Relaxed surfaces of PaLaO4 (R-3m)

Miller indices refer to the conventional cell with roughly a = 3.9 Å, c = 18.5 Å. A slab's termination, or an adsorbate's site, needn't be the most stable one. Unless it was free, the lattice is the bulk crystal's, which may come from another functional.

A (01-12) slab (5 La, 20 O and 5 Pa atoms), relaxed in PBEsol:
30
Lattice="3.9033 0 0 0 6.6773 0 0 0 30.074" pbc="T T F"
O 0 6.439 7.889
O 1.952 3.591 7.961
La 0 2.229 8.662
Pa 1.952 5.554 8.728
O 1.952 0.947 9.399
O 0 4.549 9.599
O 1.952 5.389 11.01
O 0 2.343 11.079
La 1.952 1.065 11.848
Pa 0 4.395 11.855
O 0 6.436 12.592
O 1.952 3.435 12.694
O 0 4.209 14.181
O 1.952 1.224 14.31
Pa 1.952 3.255 15.037
La 0 6.593 15.037
O 1.952 5.286 15.764
O 0 2.3 15.893
O 1.952 3.075 17.38
O 0 0.073 17.482
Pa 0 2.114 18.219
La 1.952 5.444 18.226
O 0 4.166 18.995
O 1.952 1.121 19.064
O 0 1.96 20.475
O 1.952 5.562 20.675
Pa 1.952 0.956 21.346
La 0 4.28 21.412
O 1.952 2.918 22.113
O 0 0.071 22.185
